Relaxed crystal structures

CaTh2CN2 (P-3m1), relaxed in r2SCAN:
{"group": "P-3m1", "cell": {"a": 3.721, "c": 8.887}, "sites": [["Ca", "1a", 0, 0, 0], ["N", "2d", "1/3", "2/3", 0.1794], ["Th", "2d", "2/3", "1/3", 0.321], ["C", "1b", 0, 0, 0.5]]}

ThCuSbO (P4/nmm), relaxed in r2SCAN:
{"group": "P4/nmm", "origin": 2, "cell": {"a": 4.101, "c": 8.929}, "sites": [["Th", "2c", 0.25, 0.25, 0.1458], ["Cu", "2b", 0.75, 0.25, 0.5], ["Sb", "2c", 0.25, 0.25, 0.6815], ["O", "2a", 0.75, 0.25, 0]]}

ThCuBiO (P4/nmm), relaxed in r2SCAN:
{"group": "P4/nmm", "origin": 2, "cell": {"a": 4.148, "c": 9.167}, "sites": [["Th", "2c", 0.25, 0.25, 0.1399], ["Cu", "2b", 0.75, 0.25, 0.5], ["Bi", "2c", 0.25, 0.25, 0.6873], ["O", "2a", 0.75, 0.25, 0]]}

ThHgBiN (P4/nmm), relaxed in LDA:
{"group": "P4/nmm", "origin": 2, "cell": {"a": 4.221, "c": 10.026}, "sites": [["Th", "2c", 0.25, 0.25, 0.1069], ["Hg", "2b", 0.75, 0.25, 0.5], ["Bi", "2c", 0.25, 0.25, 0.7124], ["N", "2a", 0.75, 0.25, 0]]}
